Relaxed surfaces of MgCd4Te5 (I-4)

Miller indices refer to the conventional cell with roughly a = 10.3 Å, c = 6.5 Å. A slab's termination, or an adsorbate's site, needn't be the most stable one. Unless it was free, the lattice is the bulk crystal's, which may come from another functional.

A (132) slab (20 Cd, 5 Mg and 25 Te atoms), relaxed in r2SCAN+rVV10 with the first 10 atoms held:
50
Lattice="7.9611 0 0 -2.6522 18.7651 0 0 0 23.6312" pbc="T T F"
Te 2.653 0.938 11.815
Cd 2.652 3.761 11.818
Te 5.322 4.677 11.787
Cd 5.314 7.503 11.821
Te 0.017 8.435 11.845
Cd 0.003 11.257 11.806
Te 2.656 12.231 11.817
Mg 2.654 15.011 11.815
Te 5.276 15.937 11.813
Cd 5.301 18.759 11.816
Te 2.769 0.85 6.991
Te 5.447 4.589 7.047
Te 0.122 8.385 6.999
Te 2.749 12.102 6.997
Te 5.429 15.861 6.997
Cd 3.039 3.478 7.812
Cd 5.702 7.233 7.8
Mg 0.367 10.997 7.751
Cd 3.032 14.734 7.791
Cd -2.275 18.492 7.802
Cd 3.921 0.033 9.413
Mg 6.597 3.777 9.43
Cd 1.263 7.552 9.419
Cd 3.919 11.307 9.42
Cd -1.383 15.047 9.425
Te 6.595 0.986 9.547
Te 1.263 4.713 9.544
Te 3.946 8.472 9.55
Te -1.347 12.205 9.509
Te 1.304 15.963 9.577
Te 6.613 0.95 14.118
Te 1.289 4.74 14.09
Te 3.918 8.463 14.085
Te -1.368 12.232 14.077
Te 1.312 15.961 14.057
Cd 3.925 0.033 14.215
Cd 6.571 3.789 14.199
Mg 1.289 7.531 14.201
Cd 3.916 11.301 14.216
Cd -1.381 15.068 14.216
Cd 3.029 3.472 15.836
Cd 5.693 7.232 15.819
Cd 0.385 10.989 15.822
Cd 3.047 14.743 15.847
Mg -2.286 18.505 15.874
Te 2.749 0.841 16.628
Te 5.423 4.601 16.628
Te 0.139 8.344 16.584
Te 2.773 12.113 16.648
Te 5.434 15.895 16.636

A (210) slab (20 Cd, 5 Mg and 25 Te atoms), relaxed in r2SCAN+rVV10:
50
Lattice="6.5012 0 0 0 22.9811 0 0 0 23.6258" pbc="T T F"
Te 4.951 4.599 7.034
Te 4.904 9.217 6.994
Te 4.913 13.766 7.008
Te 4.929 18.379 6.984
Te 4.921 22.979 6.979
Cd 3.628 2.298 7.799
Cd 3.63 6.9 7.797
Mg 3.602 11.491 7.756
Cd 3.62 16.081 7.786
Cd 3.619 20.677 7.784
Mg 6.365 4.596 9.413
Cd 6.331 9.204 9.407
Cd 6.319 13.779 9.432
Cd 6.323 18.387 9.419
Cd 6.323 22.974 9.409
Te 1.463 2.31 9.527
Te 1.463 6.882 9.529
Te 1.508 11.493 9.515
Te 1.477 16.083 9.541
Te 1.495 20.682 9.561
Cd 3.135 2.296 11.804
Te 4.81 4.591 11.768
Cd 3.133 6.887 11.803
Te 4.79 9.192 11.813
Cd 3.133 11.498 11.823
Cd 3.135 16.089 11.822
Te 4.762 18.415 11.817
Mg 3.119 20.683 11.813
Te 4.762 22.951 11.809
Te 4.81 13.793 11.858
Te 1.477 2.302 14.085
Te 1.508 6.892 14.11
Te 1.463 11.503 14.096
Te 1.463 16.075 14.098
Te 1.495 20.684 14.065
Cd 6.319 4.606 14.194
Cd 6.331 9.181 14.218
Mg 6.365 13.789 14.213
Cd 6.323 18.392 14.217
Cd 6.323 22.979 14.207
Cd 3.62 2.303 15.84
Cd 3.63 11.485 15.829
Cd 3.628 16.087 15.827
Cd 3.619 20.689 15.842
Mg 3.602 6.894 15.869
Te 4.929 0.006 16.642
Te 4.913 4.619 16.618
Te 4.904 9.168 16.632
Te 4.951 13.786 16.592
Te 4.921 18.387 16.647

A (310) slab (32 Cd, 8 Mg and 40 Te atoms), relaxed in r2SCAN+rVV10 with the first 30 atoms held:
80
Lattice="13.0023 0 0 3.2506 16.2501 0 0 0 27.3801" pbc="T T F"
Te 4.854 14.001 11.418
Te 11.355 14.001 11.418
Cd 3.257 11.698 11.754
Cd 9.758 11.698 11.754
Te 4.898 9.429 12.098
Te 11.399 9.429 12.098
Cd 3.245 7.157 12.399
Cd 9.746 7.157 12.399
Te 4.876 4.875 12.722
Te 11.377 4.875 12.722
Cd 3.245 2.593 13.045
Cd 9.746 2.593 13.045
Te 4.898 0.321 13.346
Te 11.399 0.321 13.346
Cd 6.507 14.302 13.69
Cd 13.008 14.302 13.69
Te 8.104 11.999 14.026
Te 14.605 11.999 14.026
Mg 6.501 9.75 14.347
Mg 13.002 9.75 14.347
Te 1.603 7.501 14.668
Te 8.104 7.501 14.668
Cd 6.507 5.198 15.004
Cd 13.008 5.198 15.004
Te 1.647 2.929 15.348
Te 8.149 2.929 15.348
Cd 6.495 0.657 15.649
Cd 12.996 0.657 15.649
Te 4.876 14.625 15.972
Te 11.377 14.625 15.972
Te 11.355 8.863 7.176
Te 5.143 8.648 7.402
Te 11.57 4.309 7.937
Te 5.071 4.157 7.965
Mg 10.255 6.702 8.247
Cd 3.187 10.13 8.338
Mg 3.785 6.478 8.463
Te 14.954 16.109 8.581
Te 8.308 15.93 8.663
Cd 3.731 2.047 9.133
Cd 10.27 2.204 9.091
Te 8.405 11.371 9.293
Cd 12.547 9.073 9.557
Cd 13.437 14.167 9.631
Te 14.319 11.459 9.668
Cd 7.07 13.709 9.741
Cd 6.656 9.27 9.825
Te 8.159 6.842 10.092
Te 1.632 6.998 10.083
Cd 12.953 4.702 10.339
Cd 6.478 4.586 10.37
Te 8.088 2.262 10.794
Te 1.554 2.354 10.814
Mg 0.016 0.04 11.042
Mg 6.461 0 11.017
Cd 3.231 12.335 16.352
Cd 9.684 12.344 16.388
Te 4.858 10.029 16.552
Te 11.355 10.028 16.56
Cd 3.24 7.719 17.009
Cd 9.68 7.737 17.057
Te 11.328 5.392 17.267
Te 4.9 5.466 17.299
Mg 3.425 3.093 17.576
Cd 7.072 14.881 17.686
Te 11.092 0.88 17.763
Mg 9.465 3.259 17.787
Cd 13.407 14.424 17.789
Te 5.133 0.985 18.087
Cd 13.487 10.204 18.298
Cd 6.999 10.288 18.302
Te 8.306 12.675 18.797
Cd 13.53 5.8 18.9
Te 14.936 12.516 18.878
Cd 13.019 2.122 19.095
Cd 7.124 5.659 19.089
Te 1.861 8.124 19.446
Te 8.3 8.16 19.444
Te 1.964 3.634 19.985
Te 8.219 3.439 20.112

A (121) slab (12 Cd, 3 Mg and 15 Te atoms), relaxed in r2SCAN+rVV10 with the first 10 atoms held:
30
Lattice="7.9611 0 0 3.9817 11.4915 0 0 0 25.037" pbc="T T F"
Te 9.305 5.053 10.943
Cd 6.642 4.137 11.107
Te 6.649 1.361 11.638
Cd 3.979 0.469 11.851
Te 7.962 9.194 12.414
Cd 5.301 8.269 12.603
Te 5.276 5.504 13.164
Mg 2.654 4.597 13.352
Te 2.656 1.874 13.91
Cd 7.964 0.917 14.094
Te 6.742 0.698 7.04
Te 8.055 8.15 7.746
Cd 8.582 10.872 7.903
Te 5.562 4.527 8.529
Cd 5.664 7.274 8.806
Mg 7.874 0.138 9.368
Te 2.633 0.856 9.417
Cd 3.171 3.574 9.407
Cd 9.281 7.812 10.205
Te 3.937 8.898 10.248
Te 4.031 9.603 14.782
Cd 9.231 8.854 14.863
Te 9.066 5.98 15.22
Cd 6.397 4.751 15.658
Cd 4.429 0.966 15.833
Te 6.847 2.14 16.416
Mg 5.902 8.821 16.614
Cd 3.237 6.281 16.745
Te 8.227 10.052 17.201
Te 5.59 6.397 17.915
